Relaxed point defects in SrLaInS3Se (Pmc21)

Each is one defect in a periodic cell, named by the atoms that it adds and removes. Nearby atoms may have rearranged, and its site needn't be the most stable one. Unless it was free, the lattice is the bulk crystal's, which may come from another functional.

Sr in place of one S atom (In12La12S35Se12Sr13, charge +3, atomic moments summing to 0.5 μB), loosely relaxed in r2SCAN+rVV10:
84
Lattice="0 0 11.6082 12.2076 0 0 0 14.7131 0" pbc="T T T"
S 8.141 14.079 0.145
S 4.115 14.16 0.124
S 12.163 14.16 0.125
In 8.138 9.325 0.605
S 4.12 5.057 0.668
S 12.159 5.06 0.664
In 4.115 9.378 0.664
In 12.163 9.377 0.669
S 8.139 5.061 0.793
La 0.002 2.259 1.215
La 4.064 2.256 1.216
La 8.136 2.246 1.252
Se 2.036 11.209 1.427
Se 6.089 11.143 1.599
Se 10.188 11.142 1.599
La 2.034 6.065 2.256
La 6.1 6.045 2.609
La 10.178 6.046 2.607
S 6.094 0.93 2.838
S 10.181 0.933 2.841
S 2.035 0.965 2.813
S 8.138 8.12 2.888
S 0.099 8.079 3.016
S 3.971 8.082 3.011
Sr 8.136 13.373 3.124
Sr 4.093 13.467 3.088
Sr 12.184 13.469 3.091
Se 0.157 4.197 3.979
Se 3.9 4.213 3.992
Se 8.117 3.829 4.102
Sr 2.036 9.958 4.202
Sr 6.086 9.533 4.482
Sr 10.19 9.534 4.483
In 2.035 2.065 5.106
S 6.073 12.368 5.08
S 10.202 12.371 5.082
S 2.035 12.627 5.055
In 6.218 1.815 5.189
In 10.068 1.81 5.193
S 6.121 6.725 5.611
S 10.151 6.72 5.598
S 8.139 0.428 5.968
S 0.006 0.708 5.953
S 4.068 0.715 5.951
Sr 2.029 6.875 5.976
In 8.137 5.4 6.38
In 4.544 4.913 6.528
In 11.733 4.916 6.522
S 0.225 9.547 6.538
S 3.84 9.546 6.538
S 8.139 9.615 6.598
La 0.005 12.47 7.032
La 4.066 12.47 7.031
La 8.137 12.41 7.09
Se 2.04 3.771 7.254
Se 6.335 3.371 7.472
Se 9.94 3.37 7.462
La 6.081 8.67 8.426
La 10.197 8.675 8.433
S 3.958 6.646 8.479
S 0.108 6.65 8.485
S 6.086 13.749 8.647
S 2.036 13.802 8.627
S 10.191 13.752 8.643
S 8.141 6.613 8.671
La 2.033 9.001 8.812
Sr 4.097 1.28 8.939
Sr 12.178 1.28 8.94
Sr 8.135 1.141 9.05
Se 4.185 10.822 9.835
Se 12.096 10.823 9.84
Se 8.144 10.74 9.858
Sr 2.034 5.149 10.141
Sr 6.117 5.148 10.217
Sr 10.161 5.148 10.215
S 2.034 2.317 10.815
S 6.115 2.306 10.883
S 10.158 2.307 10.881
In 6.119 12.711 10.985
In 10.163 12.711 10.982
In 2.036 12.953 10.994
S 6.066 7.931 11.427
S 10.214 7.93 11.435
S 2.037 7.952 11.481

Sr in place of one S atom (In12La12S35Se12Sr13, charge -1, atomic moments summing to 0.6 μB), relaxed in r2SCAN+rVV10:
84
Lattice="0 0 11.6082 12.2076 0 0 0 14.7131 0" pbc="T T T"
S 8.149 14.214 0.196
S 4.573 14.369 0.448
S 11.728 14.384 0.454
In 4.161 9.444 0.573
In 12.102 9.444 0.568
In 8.127 9.455 0.588
S 0.033 5.186 0.725
S 4.027 5.199 0.73
S 8.138 5.158 0.757
Se 2.038 11.231 1.158
La 4.154 2.348 1.284
La 8.146 2.368 1.258
La 12.158 2.355 1.304
Se 6.161 11.195 1.649
Se 10.118 11.198 1.633
La 6.11 6.121 2.598
La 10.155 6.142 2.562
La 2.039 6.004 2.655
S 2.047 1.054 2.781
S 0.043 8.183 2.796
S 4.003 8.18 2.799
S 6.214 1.039 2.907
S 10.118 1.085 2.939
S 8.132 8.184 2.854
Sr 8.158 13.465 3.176
Sr 4.137 13.61 3.272
Sr 12.181 13.62 3.277
Se 4.291 4.001 3.83
Se 12.142 4.096 3.902
Se 8.192 4.092 3.984
Sr 2.021 9.639 4.346
Sr 6.091 9.606 4.423
Sr 10.163 9.669 4.391
S 2.052 12.411 4.998
S 6.133 12.425 5.114
S 10.179 12.456 5.12
In 6.161 2.007 5.2
In 10.166 1.888 5.286
In 2.114 2.294 5.452
S 1.954 6.681 5.496
S 10.038 6.92 5.524
S 5.934 6.793 5.564
S 0.016 0.581 5.911
S 4.164 0.599 5.897
S 8.142 0.592 5.987
In 11.961 5.496 6.173
In 7.985 5.512 6.261
In 3.977 5.057 6.405
S 4.064 9.691 6.546
S 8.127 9.683 6.543
S 12.173 9.684 6.547
La 0.037 12.52 7.094
La 4.069 12.525 7.09
La 8.148 12.507 7.11
Se 10.335 3.599 7.299
Se 6.334 3.537 7.391
La 2.036 8.285 7.932
La 6.118 8.669 8.365
La 10.128 8.698 8.372
S 12.147 6.463 8.549
S 2.061 13.996 8.499
S 4.117 6.538 8.638
S 8.143 6.589 8.601
S 6.157 13.913 8.642
S 10.15 13.913 8.631
Sr 4.258 1.423 8.741
Sr 12.069 1.375 8.78
Sr 8.16 1.376 8.932
Se 8.133 10.728 9.743
In 2.038 10.877 9.726
Se 4.727 11.02 9.849
Se 11.551 11.026 9.851
Sr 6.12 5.221 10.249
Sr 10.147 5.207 10.239
Sr 2.036 5.341 10.293
Se 2.051 2.346 10.659
S 6.156 2.437 10.853
S 10.151 2.434 10.854
S 2.006 8.306 10.958
In 6.226 12.848 11.026
In 10.073 12.866 11.022
Sr 2.049 13.879 11.308
S 6.115 7.992 11.38
S 10.147 7.986 11.372

Sr in place of one Se atom (In12La12S36Se11Sr13, charge +2), loosely relaxed in r2SCAN+rVV10:
84
Lattice="0 0 11.6082 12.2076 0 0 0 14.7131 0" pbc="T T T"
S 4.004 14.131 0.139
S 0.031 14.043 0.187
S 8.171 14.11 0.198
In 8.132 9.294 0.535
In 0.009 9.388 0.612
In 4.119 9.362 0.602
S 0.016 5.036 0.832
S 4.08 5.048 0.783
S 8.16 5.035 0.799
La 4.057 2.219 1.212
La 0.034 2.245 1.309
La 8.148 2.224 1.327
Se 6.104 11.168 1.531
Se 10.23 11.131 1.57
Se 2.024 11.156 1.579
La 2.081 6.033 2.639
La 6.145 6.059 2.569
La 10.166 6.072 2.609
S 6.087 0.874 2.795
S 4.111 8.127 2.849
S 8.144 8.175 2.805
S 10.252 0.94 2.928
S 2.053 0.991 2.911
S 0.028 8.101 3.009
Sr 0.043 13.392 3.106
Sr 4.069 13.417 3.139
Sr 8.147 13.407 3.145
Se 4.303 3.992 3.92
Se 8.174 3.834 4.116
Se 12.154 4.329 4.178
Sr 2.137 9.632 4.407
Sr 10.117 9.67 4.403
Sr 6.128 9.531 4.469
S 6.129 12.327 5.032
In 6.163 1.952 5.112
S 2.015 12.434 5.098
S 10.214 12.465 5.093
In 10.054 1.807 5.312
In 2.443 2.057 5.3
S 9.803 6.956 5.531
S 2.364 6.807 5.552
S 6.252 6.775 5.583
In 12.163 6.76 5.757
S 4.302 0.423 5.95
S 8.055 0.488 5.984
S 12.158 0.825 6.307
In 4.363 5.338 6.311
In 8.094 5.23 6.508
S 0.024 9.487 6.522
S 4.1 9.629 6.621
S 8.139 9.66 6.642
La 4.106 12.435 7.042
La 0.004 12.469 7.048
Sr 0.511 3.757 7.061
La 8.117 12.426 7.052
Se 5.943 3.471 7.402
Se 9.799 3.429 7.538
S 0.058 6.401 8.423
La 10.157 8.648 8.485
La 2.082 8.678 8.469
La 6.117 8.653 8.477
S 4.043 6.492 8.619
S 2.061 13.715 8.641
S 8.144 6.582 8.727
S 10.113 13.633 8.701
S 6.121 13.684 8.725
Sr 4.125 1.173 8.937
Sr 8.132 1.182 9.028
Sr 12.1 0.883 9.31
Se 0.029 10.733 9.764
Se 4.042 10.732 9.847
Se 8.204 10.693 9.859
Sr 6.108 5.089 10.253
Sr 10.196 5.107 10.272
Sr 2.05 5.314 10.408
S 1.99 2.451 10.575
S 6.124 2.257 10.904
S 10.181 2.276 10.986
In 2.061 12.644 10.953
In 10.142 12.683 11.032
In 6.088 12.825 11.086
S 6.087 7.896 11.375
S 10.259 7.906 11.422
S 2.023 7.996 11.444

Sr in place of one Se atom (In12La12S36Se11Sr13, charge +4), relaxed in r2SCAN+rVV10:
84
Lattice="0 0 11.6082 12.2076 0 0 0 14.7131 0" pbc="T T T"
S 0.053 14.097 0.117
S 4.101 14.077 0.091
S 8.173 14.119 0.186
In 8.106 9.33 0.572
S 0.025 5.097 0.74
In 4.128 9.341 0.663
In 0.009 9.389 0.662
S 8.149 5.031 0.796
S 4.093 4.95 0.999
La 4.089 2.117 1.193
La 8.163 2.211 1.343
La 0.001 2.255 1.255
Se 10.193 11.146 1.54
Se 2.059 11.142 1.571
Se 6.122 11.141 1.561
La 10.163 6.125 2.479
La 1.98 6.038 2.646
La 6.169 6.102 2.591
S 2.049 0.668 2.658
S 8.099 8.192 2.829
S 10.254 0.816 2.863
S 6.045 0.869 2.873
S 4.074 8.088 2.92
S 12.205 8.164 3.001
Sr 0.003 13.219 2.971
Sr 4.15 13.221 3.01
Sr 8.156 13.392 3.145
Se 11.808 3.936 3.773
Se 7.902 3.843 4.109
Sr 2.107 9.641 4.439
Sr 10.061 9.678 4.408
Se 3.445 3.743 4.475
Sr 6.099 9.54 4.515
In 2.35 1.294 4.978
In 10.167 2.05 5.076
S 6.128 12.358 5.078
S 2.062 12.506 5.086
S 10.274 12.477 5.094
In 6.284 1.87 5.207
S 9.868 6.793 5.36
S 2.117 6.682 5.523
S 6.242 6.727 5.549
S 8.271 0.544 5.953
S 4.304 0.509 6.143
In 12.065 7.214 6.114
S 0.254 1.071 6.24
In 4.415 5.349 6.41
Sr 0.708 4.081 6.484
In 8.15 5.206 6.551
S 4.038 9.587 6.647
S 12.176 9.651 6.618
S 8.159 9.648 6.674
La 8.17 12.464 7.036
La 0.051 12.554 7.048
La 4.133 12.403 7.095
Se 10.042 3.452 7.438
Se 6.049 3.457 7.458
La 6.108 8.658 8.483
S 0.045 6.538 8.557
S 4.025 6.482 8.633
La 2.087 8.767 8.62
S 2.088 13.746 8.646
S 8.148 6.6 8.722
La 10.102 8.785 8.679
S 6.181 13.716 8.672
S 10.18 13.724 8.657
Sr 8.181 1.259 8.975
Sr 4.184 1.128 9.078
Sr 12.161 1.063 9.227
Se 0.034 10.793 9.851
Se 4.092 10.752 9.882
Se 8.114 10.769 9.893
Sr 10.187 5.102 10.221
Sr 6.104 5.091 10.305
Sr 2.102 5.273 10.439
S 2.071 2.426 10.666
S 6.159 2.26 10.941
S 10.169 2.292 10.954
In 2.078 12.684 10.96
In 6.179 12.748 11.016
In 10.186 12.783 11.024
S 6.078 7.893 11.396
S 10.218 7.919 11.462
S 2.05 7.982 11.482

Sr in place of one Se atom (In12La12S36Se11Sr13, charge -2), loosely relaxed in r2SCAN+rVV10:
84
Lattice="0 0 11.6082 12.2076 0 0 0 14.7131 0" pbc="T T T"
S 4.097 14.146 0.047
S 8.171 14.116 0.165
S 12.2 14.083 0.164
In 8.12 9.311 0.615
In 4.111 9.395 0.608
In 12.159 9.372 0.623
S 0.04 5.123 0.772
S 4.032 5.089 0.771
S 8.128 5.069 0.783
La 4.111 2.243 1.169
La 12.204 2.291 1.257
La 8.139 2.267 1.395
Se 2.042 11.243 1.613
Se 6.107 11.185 1.568
Se 10.171 11.158 1.626
S 2.075 0.807 2.559
La 6.098 6.044 2.626
La 10.169 6.029 2.62
La 2.035 6.066 2.703
S 6.084 0.846 2.82
S 4.074 8.174 2.847
S 10.237 0.9 2.887
S 8.124 8.14 2.896
S 12.197 8.159 2.881
Sr 4.098 13.354 3.025
Sr 0.016 13.401 3.1
Sr 8.163 13.422 3.117
Se 4.442 3.818 3.762
Se 11.975 3.893 3.813
Se 8.201 3.931 4.088
Sr 2.043 9.631 4.434
Sr 6.087 9.494 4.51
Sr 10.159 9.55 4.481
In 2.359 2.103 4.763
S 6.105 12.362 5.002
S 10.198 12.394 5.042
S 2.062 12.474 5.048
In 6.188 1.995 5.186
In 10.288 1.977 5.28
S 2.11 6.922 5.412
S 5.912 6.681 5.608
S 10.032 6.797 5.586
S 8.197 0.558 5.878
S 4.236 0.599 6.055
S 0.033 0.576 6.168
In 12.206 5.644 6.279
In 7.968 5.451 6.382
In 3.824 5.104 6.54
S 4.079 9.733 6.616
S 8.12 9.659 6.615
S 12.194 9.693 6.6
La 0.01 12.517 7.027
La 4.091 12.539 7.017
La 8.122 12.465 6.972
Sr 1.15 3.065 7.373
Se 6.436 3.473 7.487
Se 10.304 3.234 7.704
La 6.086 8.697 8.478
La 10.178 8.713 8.485
La 2.045 8.752 8.458
S 8.149 6.623 8.689
S 10.068 13.608 8.675
S 6.175 13.735 8.653
S 2.055 13.783 8.672
S 0.009 6.785 8.804
S 4.063 6.773 8.779
Sr 8.181 1.286 8.926
Sr 4.248 1.189 8.98
Sr 11.956 0.883 9.284
Se 4.072 10.831 9.857
Se 8.126 10.763 9.884
Se 12.193 10.827 9.877
Sr 10.196 5.139 10.231
Sr 6.088 5.156 10.224
S 1.979 2.514 10.358
Sr 2.055 5.417 10.355
S 6.175 2.312 10.906
S 10.114 2.306 11.02
In 2.065 12.699 10.977
In 6.161 12.741 10.987
In 10.145 12.659 11.03
S 6.108 7.948 11.406
S 10.15 7.957 11.418
S 2.032 8.106 11.441

Sr in place of one Se atom (In12La12S36Se11Sr13, charge +3, atomic moments summing to 0.5 μB), relaxed in r2SCAN+rVV10:
84
Lattice="0 0 11.6082 12.2076 0 0 0 14.7131 0" pbc="T T T"
S 0.03 14.087 0.097
S 4.105 14.105 0.093
S 8.177 14.117 0.177
In 8.108 9.337 0.6
S 0.024 5.099 0.722
In 4.13 9.333 0.655
In 0.001 9.386 0.665
S 8.142 5.031 0.811
S 4.115 5.007 0.927
La 4.07 2.172 1.256
La 8.161 2.206 1.343
La 0.011 2.254 1.262
Se 2.055 11.142 1.574
Se 6.13 11.15 1.569
Se 10.184 11.144 1.552
La 10.155 6.118 2.488
S 2.033 0.587 2.601
La 1.991 6.021 2.619
La 6.136 6.049 2.654
S 6.056 0.849 2.872
S 10.26 0.821 2.873
S 4.076 8.092 2.912
S 8.072 8.16 2.854
S 12.191 8.161 2.995
Sr 4.153 13.208 3
Sr 12.2 13.206 2.963
Sr 8.16 13.392 3.145
Se 11.829 3.949 3.779
Se 7.931 3.83 4.104
Se 3.514 3.681 4.171
Sr 2.104 9.623 4.442
Sr 10.046 9.666 4.408
Sr 6.089 9.483 4.561
In 2.368 1.362 4.873
In 10.197 2.059 5.096
S 6.13 12.334 5.073
S 2.061 12.489 5.08
S 10.277 12.466 5.094
In 6.293 1.869 5.202
S 9.83 6.797 5.369
S 2.099 6.673 5.491
S 6.09 6.616 5.618
S 8.286 0.539 5.945
S 4.278 0.555 6.125
In 12.048 7.185 6.089
S 0.299 1.073 6.201
Sr 0.811 4.077 6.482
In 4.241 5.18 6.6
In 8.099 5.208 6.554
S 12.172 9.636 6.609
S 4.026 9.619 6.659
S 8.157 9.649 6.681
La 0.059 12.542 7.045
La 8.172 12.472 7.037
La 4.129 12.432 7.083
Se 10.094 3.475 7.43
Se 6.162 3.399 7.502
S 0.049 6.551 8.549
La 6.102 8.672 8.509
La 2.1 8.774 8.634
S 10.19 13.745 8.634
S 2.085 13.76 8.649
S 8.161 6.615 8.722
La 10.111 8.78 8.669
S 6.18 13.736 8.668
S 4.064 6.644 8.778
Sr 8.186 1.281 8.973
Sr 4.184 1.163 9.08
Sr 12.164 1.089 9.203
Se 0.022 10.799 9.848
Se 4.094 10.785 9.898
Se 8.151 10.796 9.902
Sr 10.187 5.106 10.217
Sr 6.118 5.115 10.307
Sr 2.109 5.27 10.394
S 2.066 2.421 10.698
S 6.148 2.275 10.969
S 10.174 2.298 10.959
In 2.086 12.705 10.972
In 6.164 12.762 11.019
In 10.171 12.758 10.993
S 6.109 7.924 11.406
S 10.207 7.925 11.464
S 2.031 7.982 11.495

Sr in place of one Se atom (In12La12S36Se11Sr13, charge +1, atomic moments summing to 0.6 μB), loosely relaxed in r2SCAN+rVV10:
84
Lattice="0 0 11.6082 12.2076 0 0 0 14.7131 0" pbc="T T T"
S 0.032 14.086 0.107
S 4.091 14.122 0.102
S 8.187 14.102 0.169
In 4.121 9.335 0.648
In 8.088 9.318 0.627
S 0.016 5.1 0.703
In 12.189 9.394 0.682
S 8.112 5.02 0.802
S 4.068 5.056 0.806
La 4.094 2.208 1.227
La 8.151 2.201 1.34
La 0.036 2.255 1.261
Se 10.184 11.146 1.587
Se 2.052 11.16 1.592
Se 6.106 11.161 1.584
La 10.144 6.029 2.533
La 2.017 5.998 2.607
S 2.059 0.745 2.711
La 6.084 5.928 2.729
S 6.106 0.821 2.829
S 10.257 0.846 2.868
S 4.091 8.083 2.896
S 8.073 8.107 2.868
S 12.179 8.132 3.002
Sr 0.026 13.291 3.002
Sr 4.128 13.31 3.069
Sr 8.156 13.391 3.137
Se 12.049 3.939 3.798
Se 4.22 3.775 3.914
Se 8.164 3.849 4.095
Sr 2.117 9.601 4.427
Sr 10.036 9.65 4.397
Sr 6.092 9.395 4.594
In 2.346 1.789 4.979
In 6.194 1.967 5.137
S 6.129 12.271 5.054
S 2.051 12.441 5.07
S 10.243 12.453 5.073
In 10.179 1.936 5.176
S 9.846 6.786 5.389
S 2.111 6.642 5.46
S 5.984 6.534 5.741
S 8.173 0.519 5.9
S 4.253 0.504 6.001
In 12.084 7.217 6.014
S 0.115 0.847 6.185
In 8.056 5.218 6.542
Sr 0.727 4.111 6.608
S 12.175 9.643 6.615
S 4.015 9.629 6.663
S 8.172 9.651 6.681
In 4.033 4.894 6.753
La 8.146 12.472 7.03
La 0.041 12.604 7.013
La 4.116 12.451 7.059
Se 6.31 3.35 7.539
Se 10.094 3.46 7.465
S 0.015 6.596 8.526
La 6.093 8.655 8.5
S 8.174 6.62 8.726
La 2.11 8.772 8.651
La 10.098 8.785 8.671
S 6.152 13.731 8.678
S 10.161 13.72 8.653
S 2.084 13.777 8.653
S 4.059 6.747 8.833
Sr 4.182 1.233 8.961
Sr 8.184 1.263 8.954
Sr 12.129 1.088 9.172
Se 4.067 10.804 9.9
Se 8.151 10.795 9.917
Se 12.205 10.798 9.859
Sr 10.177 5.111 10.224
Sr 6.102 5.136 10.28
Sr 2.089 5.277 10.316
S 2.051 2.414 10.663
S 6.155 2.281 10.929
S 10.167 2.293 10.962
In 2.095 12.716 10.979
In 10.177 12.716 10.995
In 6.148 12.767 11.035
S 6.106 7.948 11.387
S 10.191 7.93 11.483
S 1.998 7.989 11.521

Sr in place of one Se atom (In12La12S36Se11Sr13, charge -1, atomic moments summing to 0.6 μB), loosely relaxed in r2SCAN+rVV10:
84
Lattice="0 0 11.6082 12.2076 0 0 0 14.7131 0" pbc="T T T"
S 4.082 14.145 0.057
S 0.026 14.079 0.155
S 8.196 14.116 0.164
In 8.106 9.308 0.586
In 4.102 9.383 0.611
In 12.164 9.384 0.633
S 8.122 5.048 0.797
S 0.014 5.104 0.791
S 4.032 5.071 0.817
La 4.116 2.217 1.179
La 0.037 2.292 1.28
La 8.148 2.235 1.359
Se 6.101 11.184 1.545
Se 2.05 11.218 1.608
Se 10.185 11.16 1.61
S 2.075 0.84 2.65
La 10.148 6.048 2.608
La 6.099 6.022 2.659
La 2.026 6.058 2.709
S 6.118 0.825 2.794
S 10.281 0.93 2.898
S 4.072 8.149 2.862
S 8.13 8.152 2.863
S 12.185 8.151 2.904
Sr 0.037 13.376 3.06
Sr 4.11 13.361 3.063
Sr 8.17 13.405 3.111
Se 4.47 3.77 3.793
Se 12.145 4.034 3.964
Se 8.278 3.888 4.077
Sr 2.042 9.643 4.432
Sr 10.144 9.634 4.443
Sr 6.098 9.435 4.535
In 2.431 2.018 4.951
S 6.138 12.293 4.996
S 2.042 12.482 5.064
S 10.222 12.458 5.052
In 6.185 1.977 5.154
In 10.196 1.941 5.274
S 2.119 6.932 5.484
S 9.879 6.929 5.532
S 5.986 6.588 5.651
S 8.163 0.533 5.89
S 4.317 0.461 5.98
In 12.073 6.041 6.044
S 12.191 0.724 6.285
In 8.043 5.288 6.475
In 3.921 5.031 6.584
S 4.074 9.683 6.611
S 8.127 9.66 6.636
S 12.175 9.669 6.598
La 0.013 12.521 7.036
La 4.11 12.488 7.025
La 8.127 12.457 6.991
Sr 0.924 3.433 7.22
Se 6.331 3.39 7.514
Se 10.091 3.491 7.519
La 2.06 8.712 8.442
La 6.087 8.68 8.497
La 10.161 8.693 8.484
S 0.03 6.591 8.651
S 8.139 6.611 8.713
S 10.085 13.64 8.676
S 6.166 13.733 8.665
S 2.075 13.759 8.654
S 4.069 6.745 8.798
Sr 4.214 1.219 8.905
Sr 8.184 1.284 8.927
Sr 12.038 0.891 9.284
Se 4.045 10.799 9.848
Se 8.146 10.749 9.879
Se 12.187 10.805 9.858
Sr 6.081 5.141 10.249
S 1.971 2.539 10.342
Sr 10.183 5.135 10.253
Sr 2.07 5.41 10.397
S 6.17 2.292 10.9
S 10.16 2.305 10.987
In 2.088 12.679 10.963
In 10.166 12.665 11.011
In 6.159 12.772 11.005
S 6.091 7.932 11.413
S 10.174 7.948 11.41
S 2.008 8.088 11.445

Sr in place of one La atom (In12La11S36Se12Sr13, charge -1), relaxed in r2SCAN+rVV10:
84
Lattice="0 0 11.6082 12.2076 0 0 0 14.7131 0" pbc="T T T"
S -0.001 14.136 0.134
S 4.064 14.137 0.133
S 8.135 14.083 0.103
In 0.001 9.361 0.633
In 4.068 9.36 0.633
In 8.138 9.365 0.613
S 8.137 5.045 0.808
S 4.077 5.054 0.796
S 12.199 5.056 0.797
La 0.001 2.223 1.245
La 4.068 2.223 1.247
La 8.137 2.202 1.239
Se 2.034 11.188 1.597
Se 6.116 11.169 1.604
Se 10.156 11.169 1.605
La 2.036 6.053 2.621
La 6.098 6.024 2.658
La 10.174 6.023 2.657
S 2.034 0.884 2.832
S 6.102 0.879 2.824
S 10.174 0.88 2.823
S 4.08 8.129 2.91
S 8.136 8.112 2.883
S 12.195 8.126 2.908
Sr 4.069 13.37 3.099
Sr 8.137 13.369 3.09
Sr 12.205 13.369 3.099
Se 4.074 3.892 4.027
Se 8.135 3.891 4.024
Se 12.195 3.894 4.027
Sr 2.033 9.529 4.549
Sr 6.112 9.563 4.486
Sr 10.164 9.563 4.484
In 6.098 1.954 5.149
In 10.174 1.953 5.148
S 2.035 12.395 5.071
S 6.113 12.417 5.069
S 10.16 12.417 5.07
In 2.036 1.96 5.154
S 2.034 6.7 5.54
S 6.115 6.727 5.574
S 10.161 6.728 5.574
S 0.002 0.59 5.92
S 4.066 0.588 5.92
S 8.136 0.594 5.911
In 8.139 5.347 6.408
In 4.068 5.362 6.412
In 12.206 5.361 6.412
S 4.12 9.682 6.617
S 8.139 9.655 6.627
S 12.154 9.685 6.616
La 4.072 12.483 7.056
La 8.136 12.496 7.06
La 12.206 12.484 7.052
Se 2.035 3.525 7.36
Se 6.111 3.528 7.356
Se 10.166 3.527 7.356
Sr 2.033 8.709 8.516
La 6.081 8.689 8.469
La 10.198 8.686 8.467
S 2.034 13.825 8.646
S 6.103 13.839 8.633
S 10.173 13.838 8.631
S 4.103 6.562 8.671
S 8.137 6.599 8.675
S 12.173 6.559 8.672
Sr 0.001 1.34 8.895
Sr 4.065 1.339 8.894
Sr 8.137 1.334 8.884
Se 8.145 10.793 9.847
Se 4.127 10.87 9.913
Se 12.156 10.872 9.913
Sr 2.034 5.195 10.253
Sr 6.11 5.158 10.269
Sr 10.164 5.159 10.27
S 2.035 2.338 10.862
S 6.104 2.309 10.862
S 10.169 2.31 10.863
In 6.071 12.726 10.959
In 10.199 12.723 10.957
In 2.032 12.757 10.981
S 6.102 7.967 11.413
S 10.178 7.968 11.413
S 2.035 7.944 11.505

Sr in place of one In atom (In11La12S36Se12Sr13, charge -1), relaxed in r2SCAN+rVV10:
84
Lattice="0 0 11.6082 12.2076 0 0 0 14.7131 0" pbc="T T T"
S 8.144 14.147 0.142
S 4.234 14.196 0.192
S 12.043 14.195 0.191
In 8.14 9.349 0.613
In 0.021 9.353 0.642
In 4.051 9.353 0.642
S 0 5.047 0.807
S 4.071 5.049 0.807
S 8.14 5.073 0.814
La 4.089 2.201 1.243
La 8.138 2.242 1.242
La 12.188 2.199 1.242
Se 6.121 11.161 1.571
Se 10.154 11.158 1.574
Se 2.034 11.013 1.788
La 2.035 6.003 2.664
La 6.105 6.016 2.666
La 10.177 6.014 2.667
S 2.036 0.89 2.84
S 6.131 0.913 2.859
S 10.148 0.914 2.859
S 4.083 8.07 2.903
S 8.139 8.108 2.893
S 12.195 8.07 2.903
Sr 4.079 13.378 3.096
Sr 8.14 13.384 3.1
Sr 12.198 13.375 3.093
Se 0.003 3.913 4.039
Se 4.067 3.913 4.039
Se 8.141 3.923 4.044
Sr 2.036 9.527 4.493
Sr 6.1 9.554 4.466
Sr 10.178 9.554 4.466
S 2.035 12.397 5.06
S 6.113 12.402 5.063
S 10.165 12.401 5.062
In 2.038 1.937 5.174
In 6.127 1.968 5.166
In 10.157 1.97 5.166
S 2.036 6.725 5.605
S 6.107 6.749 5.608
S 10.174 6.748 5.608
S 4.104 0.614 5.909
S 12.179 0.613 5.91
S 8.142 0.598 5.953
In 0.001 5.344 6.412
In 4.072 5.345 6.412
In 8.141 5.362 6.42
S 4.073 9.66 6.604
S 8.138 9.655 6.605
S 12.206 9.66 6.603
La 0.01 12.515 7.039
La 4.06 12.515 7.042
La 8.14 12.489 7.058
Se 2.04 3.535 7.371
Se 6.114 3.55 7.369
Se 10.171 3.55 7.369
S 2.034 13.951 8.406
La 2.034 8.689 8.461
La 6.103 8.685 8.456
La 10.179 8.685 8.455
S 6.112 13.819 8.646
S 10.168 13.822 8.642
S 0.005 6.583 8.682
S 4.065 6.585 8.683
S 8.139 6.593 8.694
Sr 4.077 1.33 8.904
Sr 8.14 1.338 8.908
Sr 12.199 1.331 8.903
Se 4.156 10.699 9.799
Se 12.123 10.703 9.797
Se 8.146 10.817 9.85
Sr 2.035 5.146 10.28
Sr 6.104 5.18 10.288
Sr 10.175 5.181 10.288
S 2.035 2.297 10.871
S 6.127 2.354 10.853
S 10.151 2.355 10.853
Sr 2.035 12.632 10.913
In 6.143 12.789 10.994
In 10.139 12.777 10.987
S 2.038 7.948 11.398
S 6.102 7.965 11.42
S 10.182 7.965 11.422

La in place of one S atom (In12La13S35Se12Sr12, charge +1), loosely relaxed in r2SCAN+rVV10:
84
Lattice="0 0 11.6082 12.2076 0 0 0 14.7131 0" pbc="T T T"
S 4.082 14.144 0.128
S 12.175 14.13 0.148
S 8.115 14.084 0.154
S 12.098 5.08 0.598
In 8.09 9.347 0.595
In 4.029 9.419 0.613
In 12.098 9.357 0.635
S 4.023 5.121 0.681
S 8.09 5.077 0.762
La 12.164 2.245 1.227
La 4.019 2.306 1.3
La 8.105 2.254 1.271
Se 2.001 11.199 1.507
Se 6.003 11.153 1.594
Se 10.131 11.173 1.596
La 1.845 6.01 2.32
La 6.034 6.057 2.573
La 10.099 6.061 2.559
S 6.085 0.849 2.808
S 2.023 0.896 2.839
S 10.12 0.885 2.839
S 8.05 8.153 2.841
S 12.156 8.12 2.923
S 3.885 8.058 3.065
Sr 4.068 13.42 3.067
Sr 8.152 13.381 3.116
Sr 12.174 13.473 3.128
Se 11.933 3.886 3.76
Se 3.576 4.108 3.877
Se 7.81 3.861 4.014
Sr 1.875 9.847 4.294
Sr 6.089 9.597 4.448
Sr 10.092 9.547 4.476
In 6.423 1.769 5.149
In 10.357 2 5.146
S 6.095 12.43 5.073
S 10.197 12.363 5.078
S 2.07 12.554 5.067
In 2.1 1.985 5.154
S 6.223 6.747 5.515
S 10.057 6.81 5.466
La 3.517 6.803 5.733
S 0.08 0.566 5.919
S 8.372 0.529 5.993
S 4.254 0.778 6.015
In 0.169 5.726 6.083
In 8.256 5.332 6.411
S 3.882 9.594 6.529
S 0.069 9.625 6.584
S 8.063 9.677 6.623
In 4.443 4.199 6.783
La 0.003 12.479 7.034
La 4.079 12.511 7.023
La 8.147 12.466 7.058
Se 10.42 3.717 7.209
Se 2.021 3.239 7.581
Se 6.716 3.347 7.648
La 6.05 8.716 8.495
La 10.141 8.698 8.459
S 3.957 6.726 8.612
S 2.028 13.776 8.632
S 6.093 13.756 8.642
S 8.073 6.684 8.675
S 12.188 6.769 8.715
La 1.928 8.871 8.722
S 10.2 13.729 8.663
Sr 12.182 1.294 8.933
Sr 8.164 1.114 9.099
Sr 4.056 1.214 9.074
Se 4.069 10.84 9.821
Se 8.059 10.786 9.879
Se 12.095 10.83 9.887
Sr 1.974 5.142 10.117
Sr 10.103 5.14 10.122
Sr 6.066 5.159 10.233
S 2.016 2.313 10.929
S 6.068 2.306 10.945
S 10.13 2.318 10.859
In 6.092 12.727 10.984
In 10.162 12.739 11.014
In 2.024 12.873 10.998
S 6.001 7.966 11.448
S 10.11 7.955 11.406
S 2.002 7.975 11.507
